Relaxed structures from a DFT study of Ru at the Σ5 (001) twist grain boundary in fcc Cu

They can include metastable forms and reference structures, such as a clean host or a free molecule. Learned potentials proposed many of the starting structures, and made any amorphous part.

A slab (Cu149Ru), relaxed in r2SCAN with the first 20 atoms held:
150
Lattice="5.6536 5.6536 0 -5.6536 5.6536 0 0 0 38.16" pbc="T T F"
Cu 0.785 1.468 17.111
Cu -1.386 2.646 17.111
Cu 1.963 3.638 17.111
Cu -0.207 4.817 17.111
Cu 0.785 7.121 17.111
Cu -1.386 8.3 17.111
Cu 1.963 9.292 17.111
Cu -0.207 10.47 17.111
Cu -2.538 5.969 17.332
Cu 3.116 5.969 17.332
Cu 0.289 3.142 19.046
Cu 0.289 8.796 19.046
Cu -3.035 4.294 19.266
Cu 2.619 4.294 19.266
Cu -0.863 5.473 19.266
Cu 4.791 5.473 19.266
Cu -4.213 6.466 19.266
Cu 1.441 6.465 19.266
Cu -2.042 7.644 19.266
Cu 3.612 7.644 19.266
Cu 0.854 1.446 6.489
Cu -1.407 2.576 6.489
Cu -3.669 3.708 6.488
Cu 1.985 3.708 6.489
Cu -0.277 4.838 6.488
Cu -2.538 5.969 6.488
Cu 3.115 5.969 6.489
Cu 0.854 7.099 6.489
Cu -1.407 8.23 6.489
Cu -0.277 10.492 6.489
Cu -0.842 0.881 8.22
Cu 0.289 3.142 8.219
Cu -1.973 4.272 8.22
Cu 3.682 4.272 8.22
Cu -4.234 5.403 8.22
Cu 1.419 5.403 8.22
Cu -0.842 6.535 8.22
Cu -3.104 7.665 8.22
Cu 2.55 7.665 8.22
Cu 0.289 8.796 8.22
Cu 0.853 1.447 10.013
Cu -1.406 2.578 10.013
Cu -3.669 3.707 10.014
Cu 1.984 3.706 10.013
Cu -0.276 4.837 10.013
Cu -2.538 5.969 10.012
Cu 3.115 5.969 10.011
Cu 0.854 7.1 10.013
Cu -1.407 8.231 10.014
Cu -0.276 10.491 10.014
Cu -0.842 0.882 11.797
Cu 0.289 3.142 11.807
Cu -1.971 4.273 11.797
Cu 3.682 4.273 11.796
Cu -4.234 5.402 11.797
Cu 1.42 5.402 11.796
Cu -0.842 6.536 11.797
Cu -3.105 7.665 11.797
Cu 2.549 7.665 11.797
Cu 0.288 8.796 11.807
Cu 0.855 1.438 13.583
Cu -1.415 2.577 13.583
Cu -3.661 3.708 13.582
Cu 1.993 3.708 13.583
Cu -0.276 4.846 13.583
Cu -2.538 5.969 13.573
Cu 3.115 5.969 13.573
Cu 0.855 7.091 13.582
Cu -1.416 8.23 13.583
Cu -0.277 10.5 13.582
Cu 0.288 3.142 15.319
Cu 0.289 8.796 15.317
Cu -0.867 0.871 15.38
Cu -1.982 4.298 15.381
Cu 3.672 4.298 15.381
Cu -4.209 5.413 15.38
Cu 1.445 5.413 15.381
Cu -0.866 6.525 15.38
Cu -3.093 7.639 15.382
Cu 2.56 7.64 15.381
Cu -0.266 1.471 20.998
Cu 1.962 2.586 21.003
Cu -1.382 3.698 21.002
Cu -4.809 4.813 21.001
Cu 0.845 4.813 21.002
Cu -0.266 7.125 20.998
Cu 1.961 8.239 21.002
Cu -1.383 9.352 21.003
Cu -2.538 5.969 21.064
Cu 3.116 5.969 21.065
Cu -1.97 2.019 22.801
Cu 0.288 3.139 22.813
Cu -3.103 4.265 22.803
Cu 2.55 4.265 22.802
Cu -0.833 5.403 22.801
Cu 4.822 5.405 22.803
Cu -4.243 6.534 22.801
Cu 1.41 6.536 22.803
Cu -1.969 7.67 22.804
Cu 0.29 8.795 22.811
Cu -0.277 1.446 24.597
Cu 1.988 2.574 24.59
Cu -1.407 3.71 24.596
Cu -4.796 4.836 24.596
Cu 0.856 4.835 24.59
Cu -2.538 5.967 24.586
Cu 3.115 5.969 24.58
Cu -0.277 7.099 24.597
Cu 1.987 8.23 24.596
Cu -1.405 9.364 24.59
Cu -1.971 2.011 26.381
Cu 0.295 3.144 26.38
Cu -3.101 4.273 26.387
Cu 2.553 4.273 26.377
Cu -0.841 5.405 26.381
Cu 4.807 5.401 26.379
Cu -4.233 6.532 26.38
Cu 1.425 6.528 26.379
Cu -1.976 7.668 26.379
Cu 0.29 8.793 26.382
Cu -0.275 1.445 28.172
Cu 1.978 2.582 28.175
Cu -1.391 3.706 28.17
Cu -4.813 4.839 28.169
Cu 0.861 4.846 28.174
Cu -2.536 5.984 28.171
Cu 3.125 5.962 28.176
Cu -0.275 7.098 28.174
Cu 1.985 8.214 28.17
Cu -1.412 9.352 28.175
Cu -1.952 1.988 29.979
Cu 0.292 3.152 29.98
Ru -3.103 4.273 30.022
Cu 2.551 4.272 29.974
Cu -0.818 5.422 29.979
Cu 4.812 5.391 29.981
Cu 1.432 6.531 29.98
Cu -4.252 6.556 29.979
Cu -1.982 7.666 29.98
Cu 0.268 8.775 29.979
Cu -0.275 1.446 31.726
Cu 1.97 2.592 31.724
Cu -1.365 3.698 31.743
Cu -4.84 4.845 31.744
Cu 0.871 4.853 31.725
Cu -2.528 6.01 31.743
Cu 3.133 5.952 31.724
Cu -0.275 7.099 31.725
Cu 1.978 8.188 31.743
Cu -1.422 9.344 31.725

A slab (Cu150Ru), relaxed in r2SCAN with the first 20 atoms held:
151
Lattice="5.6536 5.6536 0 -5.6536 5.6536 0 0 0 38.16" pbc="T T F"
Cu 0.785 1.468 17.111
Cu -1.386 2.646 17.111
Cu 1.963 3.638 17.111
Cu -0.207 4.817 17.111
Cu 0.785 7.121 17.111
Cu -1.386 8.3 17.111
Cu 1.963 9.292 17.111
Cu -0.207 10.47 17.111
Cu -2.538 5.969 17.332
Cu 3.116 5.969 17.332
Cu 0.289 3.142 19.046
Cu 0.289 8.796 19.046
Cu -3.035 4.294 19.266
Cu 2.619 4.294 19.266
Cu -0.863 5.473 19.266
Cu 4.791 5.473 19.266
Cu -4.213 6.466 19.266
Cu 1.441 6.465 19.266
Cu -2.042 7.644 19.266
Cu 3.612 7.644 19.266
Cu 0.855 1.446 6.49
Cu -1.407 2.576 6.49
Cu -3.668 3.707 6.49
Cu 1.985 3.708 6.49
Cu -0.277 4.838 6.49
Cu -2.538 5.969 6.49
Cu 3.116 5.969 6.49
Cu 0.855 7.099 6.49
Cu -1.407 8.23 6.49
Cu -0.277 10.492 6.49
Cu -0.842 0.881 8.221
Cu 0.289 3.142 8.221
Cu -1.972 4.272 8.221
Cu 3.681 4.273 8.221
Cu -4.234 5.403 8.221
Cu 1.419 5.403 8.221
Cu -0.841 6.534 8.221
Cu -3.104 7.666 8.221
Cu 2.55 7.665 8.221
Cu 0.289 8.796 8.22
Cu 0.854 1.447 10.014
Cu -1.406 2.578 10.014
Cu -3.67 3.706 10.014
Cu 1.984 3.707 10.015
Cu -0.276 4.838 10.015
Cu -2.538 5.969 10.013
Cu 3.116 5.969 10.013
Cu 0.853 7.1 10.014
Cu -1.406 8.231 10.014
Cu -0.276 10.491 10.015
Cu -0.841 0.882 11.798
Cu 0.289 3.142 11.808
Cu -1.971 4.273 11.797
Cu 3.682 4.273 11.797
Cu -4.234 5.402 11.797
Cu 1.42 5.402 11.798
Cu -0.842 6.536 11.799
Cu -3.105 7.665 11.798
Cu 2.549 7.665 11.798
Cu 0.289 8.795 11.808
Cu 0.855 1.438 13.583
Cu -1.416 2.576 13.584
Cu -3.661 3.708 13.584
Cu 1.993 3.708 13.583
Cu -0.277 4.846 13.583
Cu -2.538 5.969 13.574
Cu 3.116 5.969 13.573
Cu 0.855 7.092 13.584
Cu -1.415 8.231 13.583
Cu -0.276 10.499 13.583
Cu 0.289 3.142 15.317
Cu 0.288 8.796 15.319
Cu -0.866 0.871 15.38
Cu -1.982 4.298 15.382
Cu 3.672 4.299 15.382
Cu -4.209 5.413 15.382
Cu 1.444 5.413 15.38
Cu -0.867 6.525 15.38
Cu -3.094 7.64 15.381
Cu 2.56 7.639 15.382
Cu -0.268 1.471 20.997
Cu 1.96 2.587 21.002
Cu -1.383 3.698 21.004
Cu -4.81 4.814 21.002
Cu 0.844 4.814 21.003
Cu -0.267 7.127 20.998
Cu 1.961 8.24 21.002
Cu -1.383 9.354 21.003
Cu -2.539 5.97 21.066
Cu 3.116 5.969 21.065
Cu -1.97 2.018 22.805
Cu 0.289 3.142 22.812
Cu -3.106 4.265 22.801
Cu 2.549 4.266 22.805
Cu -0.833 5.407 22.803
Cu 4.82 5.405 22.807
Cu -4.246 6.538 22.804
Cu 1.41 6.537 22.802
Cu -1.972 7.675 22.801
Cu 0.287 8.795 22.814
Cu -0.278 1.45 24.599
Cu 1.986 2.578 24.6
Cu -1.408 3.714 24.588
Cu -4.797 4.837 24.595
Cu 0.854 4.838 24.595
Cu -2.541 5.972 24.578
Cu 3.111 5.97 24.588
Cu -0.28 7.101 24.596
Cu 1.986 8.23 24.595
Cu -1.409 9.364 24.598
Cu -1.977 2.017 26.38
Cu 0.286 3.144 26.383
Cu -3.101 4.277 26.382
Cu 2.551 4.276 26.389
Cu -0.85 5.404 26.381
Cu 4.809 5.41 26.376
Cu -4.231 6.531 26.382
Cu 1.415 6.533 26.381
Cu -1.973 7.664 26.385
Cu 0.292 8.799 26.381
Cu -0.275 1.447 28.175
Cu 1.982 2.566 28.17
Cu -1.414 3.698 28.178
Cu -4.8 4.846 28.174
Cu 0.842 4.841 28.168
Cu -2.534 5.965 28.182
Cu 3.117 5.99 28.171
Cu -0.278 7.103 28.177
Cu 1.975 8.238 28.171
Cu -1.395 9.365 28.165
Cu -1.98 2.022 29.986
Cu 0.266 3.129 29.981
Cu -3.104 4.272 29.968
Ru 2.544 4.281 30.017
Cu -0.839 5.392 29.971
Cu 4.831 5.425 29.976
Cu -4.223 6.533 29.98
Cu 1.397 6.558 29.98
Cu -1.957 7.647 29.975
Cu 0.283 8.802 29.982
Cu -0.267 1.44 31.729
Cu 1.977 2.542 31.748
Cu -4.797 4.845 31.722
Cu -2.565 5.961 31.733
Cu 3.132 6.02 31.747
Cu 1.969 8.25 31.726
Cu -1.379 9.362 31.745
Cu -1.425 3.668 31.761
Cu 0.856 4.838 31.78
Cu -0.27 7.126 31.753
Cu -0.871 5.412 33.314

A slab (Cu149Ru, net moment 1.6 μB), relaxed in r2SCAN with the first 20 atoms held:
150
Lattice="5.6536 5.6536 0 -5.6536 5.6536 0 0 0 38.16" pbc="T T F"
Cu 0.785 1.468 17.111
Cu -1.386 2.646 17.111
Cu 1.963 3.638 17.111
Cu -0.207 4.817 17.111
Cu 0.785 7.121 17.111
Cu -1.386 8.3 17.111
Cu 1.963 9.292 17.111
Cu -0.207 10.47 17.111
Cu -2.538 5.969 17.332
Cu 3.116 5.969 17.332
Cu 0.289 3.142 19.046
Cu 0.289 8.796 19.046
Cu -3.035 4.294 19.266
Cu 2.619 4.294 19.266
Cu -0.863 5.473 19.266
Cu 4.791 5.473 19.266
Cu -4.213 6.466 19.266
Cu 1.441 6.465 19.266
Cu -2.042 7.644 19.266
Cu 3.612 7.644 19.266
Cu 0.854 1.446 6.488
Cu -1.407 2.576 6.488
Cu -3.669 3.708 6.488
Cu 1.985 3.708 6.488
Cu -0.277 4.838 6.488
Cu -2.538 5.969 6.488
Cu 3.116 5.969 6.488
Cu 0.855 7.099 6.488
Cu -1.407 8.23 6.488
Cu -0.277 10.492 6.488
Cu -0.842 0.881 8.219
Cu 0.289 3.142 8.219
Cu -1.972 4.272 8.219
Cu 3.681 4.272 8.219
Cu -4.234 5.403 8.219
Cu 1.419 5.403 8.22
Cu -0.842 6.535 8.219
Cu -3.104 7.666 8.219
Cu 2.55 7.666 8.22
Cu 0.289 8.796 8.219
Cu 0.853 1.447 10.013
Cu -1.407 2.578 10.013
Cu -3.669 3.707 10.013
Cu 1.984 3.707 10.013
Cu -0.276 4.838 10.013
Cu -2.538 5.969 10.011
Cu 3.116 5.969 10.011
Cu 0.853 7.1 10.013
Cu -1.407 8.231 10.013
Cu -0.276 10.491 10.013
Cu -0.842 0.882 11.797
Cu 0.289 3.142 11.807
Cu -1.971 4.273 11.796
Cu 3.683 4.273 11.796
Cu -4.234 5.402 11.796
Cu 1.42 5.402 11.796
Cu -0.842 6.536 11.797
Cu -3.105 7.665 11.797
Cu 2.549 7.665 11.797
Cu 0.289 8.796 11.807
Cu 0.854 1.438 13.583
Cu -1.415 2.577 13.582
Cu -3.661 3.708 13.583
Cu 1.993 3.708 13.582
Cu -0.277 4.846 13.583
Cu -2.538 5.969 13.573
Cu 3.116 5.969 13.572
Cu 0.854 7.092 13.582
Cu -1.415 8.23 13.582
Cu -0.277 10.5 13.583
Cu 0.289 3.142 15.318
Cu 0.289 8.796 15.317
Cu -0.867 0.871 15.381
Cu -1.982 4.298 15.381
Cu 3.671 4.298 15.381
Cu -4.209 5.413 15.381
Cu 1.444 5.413 15.38
Cu -0.867 6.525 15.381
Cu -3.094 7.64 15.381
Cu 2.56 7.64 15.38
Cu -0.267 1.471 21.001
Cu 1.96 2.586 21.002
Cu -1.382 3.698 21.001
Cu -4.81 4.814 21.001
Cu 0.845 4.814 21.001
Cu -0.267 7.125 21
Cu 1.96 8.24 21.002
Cu -1.383 9.352 21.002
Cu -2.538 5.97 21.064
Cu 3.116 5.97 21.064
Cu -1.971 2.02 22.803
Cu 0.289 3.143 22.814
Cu -3.104 4.266 22.801
Cu 2.55 4.266 22.801
Cu -0.833 5.404 22.803
Cu 4.821 5.404 22.803
Cu -4.242 6.536 22.803
Cu 1.411 6.536 22.803
Cu -1.971 7.673 22.803
Cu 0.289 8.796 22.813
Cu -0.278 1.447 24.596
Cu 1.985 2.576 24.594
Cu -1.407 3.709 24.594
Cu -4.798 4.839 24.595
Cu 0.857 4.838 24.593
Cu -2.538 5.968 24.583
Cu 3.116 5.97 24.584
Cu -0.278 7.101 24.595
Cu 1.986 8.231 24.593
Cu -1.408 9.364 24.593
Cu -1.974 2.011 26.383
Cu 0.289 3.144 26.384
Cu -3.101 4.275 26.381
Cu 2.552 4.275 26.38
Cu -0.841 5.405 26.378
Cu 4.811 5.405 26.383
Cu -4.232 6.535 26.383
Cu 1.421 6.536 26.378
Cu -1.973 7.664 26.378
Cu 0.288 8.797 26.38
Cu -0.276 1.447 28.171
Cu 1.989 2.58 28.171
Cu -1.409 3.712 28.171
Cu -4.797 4.836 28.171
Cu 0.853 4.843 28.172
Cu -2.534 5.972 28.173
Cu 3.113 5.968 28.172
Cu -0.276 7.101 28.17
Cu 1.983 8.229 28.173
Cu -1.405 9.36 28.173
Cu -1.974 2.011 29.965
Cu 0.288 3.147 29.964
Cu -3.103 4.274 29.971
Cu 2.551 4.274 29.97
Cu -0.846 5.41 29.976
Cu 4.815 5.402 29.965
Cu -4.23 6.538 29.964
Cu 1.414 6.53 29.977
Cu -1.965 7.672 29.976
Cu 0.295 8.791 29.976
Cu 2.019 2.603 31.722
Cu -1.431 3.741 31.723
Cu -4.774 4.807 31.722
Cu 0.835 4.824 31.717
Cu 3.084 5.946 31.722
Cu -2.552 5.99 31.717
Cu -0.275 7.101 31.712
Cu 2.001 8.212 31.717
Cu -1.386 9.377 31.716
Ru -0.274 1.448 31.798
